Relaxed crystal structures

CuTa3O8 (P-62m), relaxed in r2SCAN:
{"group": "P-62m", "cell": {"a": 6.29, "c": 3.906}, "sites": [["Cu", "1b", 0, 0, 0.5], ["Ta", "3f", 0.3731, 0, 0], ["O", "3f", 0.7435, 0, 0], ["O", "2c", "1/3", "2/3", 0], ["O", "3g", 0.3599, 0, 0.5]]}

CuTa3O8 (Ibam), relaxed in r2SCAN:
{"group": "Ibam", "cell": {"a": 7.376, "b": 10.485, "c": 6.918}, "sites": [["Cu", "4d", 0.5, 0, 0], ["Ta", "4a", 0, 0, 0.25], ["Ta", "8j", 0.2398, 0.2337, 0], ["O", "8j", 0.1187, 0.0663, 0], ["O", "8j", 0.4958, 0.1754, 0], ["O", "16k", 0.3146, 0.3531, 0.2029]]}

AuTa3O8 (Ibam), relaxed in r2SCAN:
{"group": "Ibam", "cell": {"a": 7.503, "b": 10.706, "c": 6.799}, "sites": [["Au", "4d", 0.5, 0, 0], ["Ta", "4a", 0, 0, 0.25], ["Ta", "8j", 0.2416, 0.2288, 0], ["O", "8j", 0.1149, 0.0657, 0], ["O", "8j", 0.5006, 0.1872, 0], ["O", "16k", 0.3137, 0.3517, 0.2048]]}

CuNb3O8 (Ibam), relaxed in r2SCAN:
{"group": "Ibam", "cell": {"a": 7.44, "b": 10.416, "c": 6.98}, "sites": [["Cu", "4d", 0.5, 0, 0], ["Nb", "4a", 0, 0, 0.25], ["Nb", "8j", 0.2486, 0.2348, 0], ["O", "8j", 0.1127, 0.0717, 0], ["O", "8j", 0.494, 0.1744, 0], ["O", "16k", 0.3115, 0.3558, 0.1996]]}

CuTa3O8 (P21/c), relaxed in r2SCAN:
{"group": "P2_1/c", "cell": {"a": 21.382, "b": 4.892, "c": 5.532, "beta": 87.83}, "sites": [["Cu", "4e", 0.5027, 0.0832, 0.2405], ["Ta", "4e", 0.0637, 0.0032, 0.1653], ["Ta", "4e", 0.2272, 0.4967, 0.5163], ["Ta", "4e", 0.355, 0.9959, 0.3419], ["O", "4e", 0.0264, 0.1797, 0.8437], ["O", "4e", 0.0811, 0.8041, 0.4359], ["O", "4e", 0.1455, 0.3549, 0.5909], ["O", "4e", 0.2097, 0.6966, 0.2465], ["O", "4e", 0.2649, 0.319, 0.8373], ["O", "4e", 0.3172, 0.8192, 0.026], ["O", "4e", 0.374, 0.1998, 0.6133], ["O", "4e", 0.4358, 0.8446, 0.2847]]}

CuTa3O8 (C2/c), relaxed in r2SCAN:
{"group": "C2/c", "cell": {"a": 3.86, "b": 44.031, "c": 3.841, "beta": 89.92}, "sites": [["Cu", "4c", 0.25, 0.25, 0], ["Ta", "4e", 0, 0.0308, 0.25], ["Ta", "4e", 0, 0.1171, 0.25], ["Ta", "4e", 0, 0.8212, 0.25], ["O", "4e", 0, 0.9808, 0.25], ["O", "4e", 0, 0.5298, 0.25], ["O", "4e", 0, 0.074, 0.25], ["O", "4e", 0, 0.6182, 0.25], ["O", "4e", 0, 0.8713, 0.25], ["O", "4e", 0, 0.1672, 0.25], ["O", "4e", 0, 0.3219, 0.25], ["O", "4e", 0, 0.7779, 0.25]]}

CuTa3O8 (P-1), relaxed in r2SCAN:
{"group": "P-1", "cell": {"a": 3.876, "b": 3.839, "c": 22.044, "alpha": 89.91, "beta": 94.88, "gamma": 89.92}, "sites": [["Cu", "1f", 0.5, 0, 0.5], ["Cu", "1g", 0, 0.5, 0.5], ["Ta", "2i", 0.0605, 0.2494, 0.0615], ["Ta", "2i", 0.0935, 0.2482, 0.2343], ["Ta", "2i", 0.2078, 0.7465, 0.3575], ["O", "2i", 0.0216, 0.7496, 0.0384], ["O", "2i", 0.5387, 0.2493, 0.0596], ["O", "2i", 0.0767, 0.2486, 0.1479], ["O", "2i", 0.6148, 0.2485, 0.2363], ["O", "2i", 0.1314, 0.748, 0.2574], ["O", "2i", 0.1735, 0.2474, 0.3343], ["O", "2i", 0.6909, 0.7488, 0.3564], ["O", "2i", 0.2303, 0.7426, 0.4443]]}

CuNb3O8 (P-1), relaxed in r2SCAN:
{"group": "P-1", "cell": {"a": 3.976, "b": 3.827, "c": 21.839, "alpha": 89.69, "beta": 94.94, "gamma": 89.9}, "sites": [["Cu", "1f", 0.5, 0, 0.5], ["Cu", "1g", 0, 0.5, 0.5], ["Nb", "2i", 0.0987, 0.248, 0.0614], ["Nb", "2i", 0.0612, 0.2432, 0.2349], ["Nb", "2i", 0.2566, 0.7391, 0.3577], ["O", "2i", 0.0248, 0.7487, 0.0387], ["O", "2i", 0.5445, 0.2478, 0.06], ["O", "2i", 0.0799, 0.2454, 0.1482], ["O", "2i", 0.6154, 0.2435, 0.2365], ["O", "2i", 0.1353, 0.7424, 0.2576], ["O", "2i", 0.1831, 0.2402, 0.3351], ["O", "2i", 0.7056, 0.7412, 0.3572], ["O", "2i", 0.2427, 0.7299, 0.4452]]}

AuTa3O8 (P-1), relaxed in r2SCAN:
{"group": "P-1", "cell": {"a": 3.9, "b": 3.868, "c": 22.549, "alpha": 89.93, "beta": 94.65, "gamma": 89.97}, "sites": [["Au", "1f", 0.5, 0, 0.5], ["Au", "1g", 0, 0.5, 0.5], ["Ta", "2i", 0.0673, 0.2496, 0.0594], ["Ta", "2i", 0.0797, 0.2486, 0.228], ["Ta", "2i", 0.2089, 0.7473, 0.3467], ["O", "2i", 0.0225, 0.7497, 0.0376], ["O", "2i", 0.5391, 0.2495, 0.0577], ["O", "2i", 0.0735, 0.249, 0.1437], ["O", "2i", 0.6078, 0.2487, 0.2297], ["O", "2i", 0.1244, 0.7484, 0.2498], ["O", "2i", 0.1672, 0.2481, 0.3249], ["O", "2i", 0.6847, 0.7493, 0.3457], ["O", "2i", 0.2204, 0.7448, 0.4312]]}

AgTa3O8 (P-1), relaxed in PBEsol:
{"group": "P-1", "cell": {"a": 3.884, "b": 3.858, "c": 22.55, "alpha": 88.68, "beta": 95.95, "gamma": 89.88}, "sites": [["Ag", "1f", 0.5, 0, 0.5], ["Ag", "1g", 0, 0.5, 0.5], ["Ta", "2i", 0.0659, 0.2419, 0.0596], ["Ta", "2i", 0.118, 0.2195, 0.2289], ["Ta", "2i", 0.2453, 0.7022, 0.3481], ["O", "2i", 0.0261, 0.7448, 0.0376], ["O", "2i", 0.545, 0.2418, 0.0579], ["O", "2i", 0.0918, 0.2307, 0.1442], ["O", "2i", 0.6386, 0.2197, 0.2307], ["O", "2i", 0.157, 0.7167, 0.2508], ["O", "2i", 0.2085, 0.2064, 0.3262], ["O", "2i", 0.7279, 0.7055, 0.3469], ["O", "2i", 0.277, 0.6886, 0.4327]]}

CuNb3O8 (P-1), relaxed in PBEsol:
{"group": "P-1", "cell": {"a": 3.904, "b": 3.869, "c": 21.749, "alpha": 95.02, "beta": 90.39, "gamma": 89.96}, "sites": [["Cu", "1f", 0.5, 0, 0.5], ["Cu", "1g", 0, 0.5, 0.5], ["Nb", "2i", 0.2498, 0.0776, 0.0606], ["Nb", "2i", 0.1957, 0.1123, 0.2353], ["Nb", "2i", 0.3088, 0.6715, 0.357], ["O", "2i", 0.7525, 0.0263, 0.0386], ["O", "2i", 0.26, 0.5439, 0.0603], ["O", "2i", 0.2401, 0.0779, 0.148], ["O", "2i", 0.7353, 0.1109, 0.2356], ["O", "2i", 0.2452, 0.6232, 0.2577], ["O", "2i", 0.2595, 0.1623, 0.3351], ["O", "2i", 0.7714, 0.6774, 0.3563], ["O", "2i", 0.2657, 0.7031, 0.4452]]}

CuNb3O8 (P1), relaxed in PBEsol:
{"group": "P1", "cell": {"a": 3.911, "b": 3.862, "c": 21.759, "alpha": 95.15, "beta": 89.94, "gamma": 89.95}, "sites": [["Cu", "1a", 0.745, 0.754, 0.5], ["Cu", "1a", 0.2638, 0.236, 0.5001], ["Nb", "1a", 0.0748, 0.2748, 0.0613], ["Nb", "1a", 0.9613, 0.713, 0.9392], ["Nb", "1a", 0.0639, 0.6234, 0.7647], ["Nb", "1a", 0.9525, 0.0622, 0.643], ["Nb", "1a", 0.0202, 0.3142, 0.2359], ["Nb", "1a", 0.5187, 0.4625, 0.3567], ["O", "1a", 0.0253, 0.7635, 0.0387], ["O", "1a", 1.012, 0.2242, 0.9613], ["O", "1a", 0.534, 0.2764, 0.061], ["O", "1a", 0.5029, 0.7142, 0.9408], ["O", "1a", 0.0129, 0.6684, 0.8519], ["O", "1a", 0.5223, 0.6222, 0.7629], ["O", "1a", 0.0122, 0.1124, 0.7428], ["O", "1a", 1.0026, 0.5723, 0.6648], ["O", "1a", 0.491, 0.0579, 0.6436], ["O", "1a", 1, 0.0287, 0.5549], ["O", "1a", 0.0255, 0.3105, 0.1485], ["O", "1a", 0.0373, 0.8464, 0.2366], ["O", "1a", 0.5282, 0.364, 0.2575], ["O", "1a", 0.0291, 0.4149, 0.3355], ["O", "1a", 0.546, 0.9332, 0.3561], ["O", "1a", 0.4994, 0.4703, 0.4451]]}

CuNb3O8 (P-1), relaxed in PBEsol:
{"group": "P-1", "cell": {"a": 3.946, "b": 3.821, "c": 21.827, "alpha": 90.26, "beta": 95, "gamma": 89.92}, "sites": [["Cu", "1f", 0.5, 0, 0.5], ["Cu", "1g", 0, 0.5, 0.5], ["Nb", "2i", 0.0932, 0.2516, 0.0613], ["Nb", "2i", 0.1772, 0.2553, 0.2352], ["Nb", "2i", 0.1107, 0.7588, 0.3577], ["O", "2i", 0.024, 0.751, 0.0387], ["O", "2i", 0.5454, 0.2513, 0.0598], ["O", "2i", 0.0838, 0.2538, 0.1483], ["O", "2i", 0.6308, 0.255, 0.2368], ["O", "2i", 0.1294, 0.7559, 0.2579], ["O", "2i", 0.1581, 0.2575, 0.3352], ["O", "2i", 0.6551, 0.7553, 0.3572], ["O", "2i", 0.205, 0.7704, 0.4454]]}

CuV3O8 (P-1), relaxed in PBEsol:
{"group": "P-1", "cell": {"a": 4.282, "b": 3.547, "c": 19.68, "alpha": 91.19, "beta": 95.54, "gamma": 89.75}, "sites": [["Cu", "1f", 0.5, 0, 0.5], ["Cu", "1g", 0, 0.5, 0.5], ["V", "2i", 0.1376, 0.2565, 0.0598], ["V", "2i", 0.2157, 0.2757, 0.2349], ["V", "2i", 0.0471, 0.7889, 0.3534], ["O", "2i", 0.0239, 0.7546, 0.0403], ["O", "2i", 0.507, 0.2555, 0.0609], ["O", "2i", 0.0722, 0.2665, 0.1473], ["O", "2i", 0.584, 0.2743, 0.2337], ["O", "2i", 0.1176, 0.7782, 0.2541], ["O", "2i", 0.1478, 0.2869, 0.3352], ["O", "2i", 0.6764, 0.7884, 0.3552], ["O", "2i", 0.1836, 0.8081, 0.4428]]}
